Relaxed surfaces of Cd7PbCl12F6 (P312)

Miller indices refer to the conventional cell with roughly a = 6.4 Å, c = 16.2 Å. A slab's termination, or an adsorbate's site, needn't be the most stable one. Unless it was free, the lattice is the bulk crystal's, which may come from another functional.

A (0001) slab (7 Cd, 12 Cl, 6 F and 1 Pb atoms), relaxed in r2SCAN+rVV10:
26
Lattice="6.4274 0 0 -3.2137 5.5663 0 0 0 27.381" pbc="T T F"
Cl 1.064 1.861 7.268
Cl -2.134 3.715 7.268
Cl 1.07 5.557 7.268
Cd 2.161 0.01 8.774
Cd 5.338 1.867 8.774
Cd 2.142 3.69 8.774
Cl 0 0 10.213
Cl 3.214 1.855 10.291
Cl 0 3.711 10.296
F -0.717 1.711 12.667
F 2.09 4.09 12.667
F -1.374 5.332 12.667
Pb 0 0 13.691
Cd 0 3.711 13.691
F 0.717 1.711 14.714
F -2.09 4.09 14.714
F 1.374 5.332 14.714
Cl 3.214 1.855 17.09
Cl 0 3.711 17.085
Cl 0 0 17.168
Cd 4.266 0.01 18.607
Cd 1.089 1.867 18.607
Cd 4.286 3.69 18.607
Cl -1.064 1.861 20.113
Cl 2.134 3.715 20.113
Cl -1.07 5.557 20.113

A (2-1-18) slab (49 Cd, 84 Cl, 42 F and 7 Pb atoms), relaxed in r2SCAN+rVV10 with the first 78 atoms held:
182
Lattice="11.1327 0 0 0 30.2363 0 0 0 28.7934" pbc="T T F"
F 7.259 20.697 12.255
Cl 3.711 25.328 12.286
Cl 7.422 25.327 12.284
Cl 0 25.368 12.35
Cd 3.691 27.944 12.439
Cd 7.431 27.928 12.449
Cd 0.011 27.957 12.431
F 4.107 20.354 12.467
Cl 3.713 0.319 12.573
Cl 7.428 0.306 12.581
Cl 11.124 0.31 12.579
F 10.9 20.113 12.616
Pb 0 18.028 12.705
Cd 3.711 18.028 12.705
Cl 3.713 5.502 12.837
Cl 7.428 5.514 12.83
Cl 11.124 5.511 12.832
F 10.9 15.944 12.794
F 4.107 15.703 12.943
Cd 0.011 8.1 12.98
Cd 3.691 8.113 12.972
Cd 7.431 8.129 12.962
Cl 0 10.689 13.06
Cl 3.711 10.729 13.124
Cl 7.422 10.73 13.126
F 7.259 15.36 13.155
F 1.692 17.964 13.947
Cl 1.855 22.594 13.976
Cl 5.566 22.635 14.042
Cl 9.277 22.596 13.978
Cd 1.864 25.195 14.14
Cd 5.577 25.224 14.122
Cd 9.258 25.211 14.13
F 9.673 17.621 14.159
F 5.333 17.381 14.308
Cl 1.861 27.81 14.272
Cl 5.558 27.814 14.27
Cl 9.28 27.822 14.265
Pb 5.566 15.296 14.397
Cd 9.277 15.296 14.397
Cl 1.861 2.782 14.521
Cl 5.558 2.778 14.523
Cl 9.28 2.769 14.529
F 5.333 13.211 14.486
F 9.673 12.971 14.635
Cd 1.864 5.396 14.653
Cd 5.577 5.368 14.671
Cd 9.258 5.38 14.663
Cl 1.855 7.997 14.818
Cl 5.566 7.956 14.752
Cl 9.277 7.996 14.816
F 1.692 12.628 14.847
F 7.259 15.231 15.638
Cl 0 19.903 15.733
Cl 3.711 19.863 15.669
Cl 7.422 19.862 15.667
Cd 0.011 22.492 15.814
Cd 3.691 22.479 15.822
Cd 7.431 22.463 15.832
F 4.107 14.888 15.85
F 10.9 14.648 15.999
Cl 3.713 25.09 15.956
Cl 7.428 25.077 15.964
Cl 11.124 25.081 15.961
Pb 0 12.563 16.088
Cd 3.711 12.563 16.088
Cl 3.713 0.037 16.22
Cl 7.428 0.049 16.212
Cl 11.124 0.045 16.215
F 10.9 10.478 16.177
Cd 7.431 2.664 16.345
F 4.107 10.238 16.326
Cd 0.011 2.635 16.362
Cd 3.691 2.648 16.354
Cl 0 5.224 16.443
Cl 3.711 5.263 16.507
Cl 7.422 5.265 16.509
F 7.259 9.895 16.538
F 10.214 22.421 7.511
Cl 1.856 4.27 7.567
Cl 5.567 4.282 7.574
Cl 9.276 4.283 7.574
Cl 5.556 14.72 8.199
Cl 1.835 15.129 8.561
Cl 9.318 15.098 8.565
Cl 0.001 0.768 8.871
Cl 3.715 0.769 8.876
Cl 7.417 0.769 8.869
F 1.997 22.2 8.853
Cd 3.712 3.379 8.979
Cd 7.422 3.383 8.982
Cd 11.131 3.38 8.979
Pb 11.089 22.655 9.286
F 0.223 24.635 9.331
Cl 3.696 11.303 9.437
Cl 7.454 11.327 9.43
Cl 11.123 11.491 9.482
Cd 3.691 13.932 9.678
Cd 7.43 13.961 9.674
F 7.313 20.068 9.723
F 10.931 20.566 9.677
F 3.993 19.995 9.829
Cd 0.019 14.124 9.979
F 9.316 22.543 10.486
Cl 5.564 28.143 10.605
Cl 9.275 28.146 10.587
Cl 1.859 28.153 10.58
Cd 5.572 0.546 10.735
Cd 9.273 0.538 10.723
Cd 1.854 0.552 10.731
Cd 2.825 21.677 10.799
F 4.994 22.248 10.796
Cl 1.854 3.172 10.877
Cl 5.567 3.169 10.879
Cl 9.277 3.161 10.877
Pb 5.704 20.29 10.976
Cl 1.859 8.366 11.115
Cl 5.557 8.351 11.104
Cl 9.28 8.352 11.109
Cd 9.224 20.442 11.071
F 9.648 18.223 11.249
F 0.936 22.509 11.234
Cd 1.856 11.034 11.264
Cd 5.581 10.966 11.259
Cd 9.265 11.002 11.271
F 1.73 18.112 11.45
Cl 5.574 13.561 11.473
F 5.519 18.267 11.462
Cl 1.925 13.621 11.694
Cl 9.224 13.617 11.702
Cl 1.925 16.971 17.1
Cl 9.224 16.974 17.091
F 5.519 12.325 17.331
F 1.73 12.48 17.343
Cl 5.574 17.031 17.321
F 9.648 12.368 17.545
Cd 1.856 19.557 17.53
Cd 5.581 19.626 17.535
Cd 9.265 19.59 17.522
F 0.936 8.083 17.559
Cd 9.224 10.149 17.722
Cl 1.859 22.225 17.678
Cl 5.557 22.241 17.69
Cl 9.28 22.24 17.685
Pb 5.704 10.302 17.818
Cl 1.854 27.42 17.916
Cl 5.567 27.422 17.914
Cl 9.277 27.431 17.916
F 4.994 8.343 17.997
Cd 2.825 8.915 17.994
Cd 1.854 30.039 18.062
Cd 5.572 30.046 18.058
Cd 9.273 30.053 18.07
Cl 1.859 2.438 18.213
Cl 5.564 2.449 18.188
Cl 9.275 2.446 18.206
F 9.316 8.049 18.307
Cd 0.019 16.468 18.814
F 3.993 10.596 18.964
F 10.931 10.025 19.117
F 7.313 10.524 19.07
Cd 7.43 16.631 19.12
Cd 3.691 16.659 19.115
Cl 11.123 19.101 19.312
Cl 3.696 19.289 19.356
Cl 7.454 19.264 19.364
F 0.223 5.957 19.463
Pb 11.089 7.936 19.508
Cd 3.712 27.212 19.815
Cd 7.422 27.209 19.811
Cd 11.131 27.212 19.815
F 1.997 8.392 19.94
Cl 0.001 29.823 19.922
Cl 3.715 29.823 19.918
Cl 7.417 29.822 19.925
Cl 1.835 15.463 20.232
Cl 9.318 15.494 20.228
Cl 5.556 15.872 20.594
Cl 1.856 26.322 21.227
Cl 5.567 26.309 21.22
Cl 9.276 26.309 21.22
F 10.214 8.171 21.282

A (0001) slab (14 Cd, 24 Cl, 12 F and 2 Pb atoms), relaxed in r2SCAN+rVV10 with the first 28 atoms held:
52
Lattice="6.4274 0 0 -3.2137 5.5663 0 0 0 43.2947" pbc="T T F"
Pb 0 0 13.691
Cd 0 3.711 13.691
F 0.708 1.692 14.712
F -2.102 4.107 14.712
F 1.394 5.333 14.712
Cl 3.214 1.855 17.174
Cl 0 3.711 17.176
Cl 0 0 17.252
Cd 4.269 0.011 18.683
Cd 1.089 1.864 18.683
Cd 4.284 3.691 18.683
Cl -1.065 1.861 20.171
Cl 2.134 3.713 20.171
Cl -1.069 5.558 20.171
Cl 1.065 1.861 23.124
Cl -2.134 3.713 23.124
Cl 1.069 5.558 23.124
Cd 2.159 0.011 24.612
Cd 5.339 1.864 24.612
Cd 2.144 3.691 24.612
Cl 0 0 26.043
Cl 3.214 1.855 26.121
Cl 0 3.711 26.118
F -0.708 1.692 28.583
F 2.102 4.107 28.583
F -1.394 5.333 28.583
Pb 0 0 29.604
Cd 0 3.711 29.604
Cl 1.064 1.861 7.262
Cl -2.134 3.715 7.262
Cl 1.07 5.557 7.262
Cd 2.16 0.01 8.767
Cd 5.338 1.866 8.767
Cd 2.142 3.69 8.767
Cl 0 0 10.21
Cl 3.214 1.855 10.284
Cl 0 3.711 10.288
F -0.719 1.716 12.669
F 2.087 4.085 12.669
F -1.368 5.331 12.669
F 0.719 1.716 30.625
F -2.087 4.085 30.625
F 1.368 5.331 30.625
Cl 3.214 1.855 33.011
Cl 0 3.711 33.006
Cl 0 0 33.085
Cd 4.267 0.01 34.528
Cd 1.089 1.866 34.528
Cd 4.285 3.69 34.528
Cl -1.064 1.861 36.033
Cl 2.134 3.715 36.033
Cl -1.07 5.557 36.033
